Relaxed point defects in Ti2V2C3 (C2/m)

Each is one defect in a periodic cell, named by the atoms that it adds and removes. Nearby atoms may have rearranged, and its site needn't be the most stable one. Unless it was free, the lattice is the bulk crystal's, which may come from another functional.

One interstitial Cl atom (C30ClTi20V20), relaxed in r2SCAN with the lattice free:
71
Lattice="-3.8162 -7.5739 -5.0359 3.8162 -7.574 5.0359 -10.0784 0 -0.01" pbc="T T T"
Ti -10.306 -7.592 -4.63
C -11.688 -9.107 -3.777
C -6.595 -7.592 -3.759
C -11.688 -6.077 -3.777
V -7.8 -9.108 -3.303
V -2.837 -7.592 -3.287
V -7.8 -6.076 -3.303
Cl -9.467 -7.592 -2.533
V -11.084 -12.131 -1.779
V -6.049 -10.616 -1.791
V -11.133 -9.108 -1.764
V -6.018 -7.592 -1.77
V -11.133 -6.076 -1.764
V -6.049 -4.568 -1.791
V -11.084 -3.053 -1.779
C -7.275 -12.128 -1.323
C -2.246 -10.642 -1.302
C -7.245 -9.107 -1.289
C -2.259 -7.592 -1.297
C -7.245 -6.077 -1.289
C -2.246 -4.542 -1.302
C -7.275 -3.056 -1.323
Ti -8.732 -13.641 -0.693
Ti -3.673 -12.141 -0.654
Ti -3.674 -9.111 -0.667
Ti -3.674 -6.073 -0.667
Ti -3.673 -3.043 -0.654
Ti -8.732 -1.543 -0.693
Ti -8.698 -10.625 -0.631
Ti -8.698 -4.559 -0.631
Ti -8.628 -7.592 -0.437
C -5.04 -13.649 -0.05
C -10.08 -12.127 -0.014
C -5.037 -10.631 -0.017
C 0.002 -9.108 0.029
C -5.045 -7.592 -0.021
C 0.002 -6.076 0.029
C -5.037 -4.553 -0.017
C -10.08 -3.057 -0.014
C -5.04 -1.535 -0.05
C -10.072 -0.018 -0.01
Ti -1.365 -13.647 0.646
Ti -6.419 -12.133 0.6
Ti -1.365 -10.617 0.633
Ti -1.365 -4.567 0.633
Ti -6.419 -3.051 0.6
Ti -1.365 -1.537 0.646
Ti -6.385 -9.117 0.662
Ti -1.375 -7.592 0.659
Ti -6.385 -6.067 0.662
C -2.793 -12.116 1.281
C -7.842 -10.63 1.292
C -2.817 -9.113 1.262
C -2.817 -6.071 1.262
C -7.842 -4.554 1.292
C -2.793 -3.068 1.281
C -7.791 -7.592 1.382
V -4.033 -10.627 1.748
V -4.04 -7.592 1.721
V -4.033 -4.557 1.748
V 1.01 -12.142 1.77
V 1.021 -9.119 1.813
V 1.021 -6.065 1.813
V 1.01 -3.042 1.77
V -2.243 -9.119 3.203
V -2.243 -6.065 3.203
V -7.261 -7.592 3.284
C -3.51 -7.592 3.623
C 1.594 -9.113 3.753
C 1.594 -6.071 3.753
Ti 0.152 -7.592 4.356
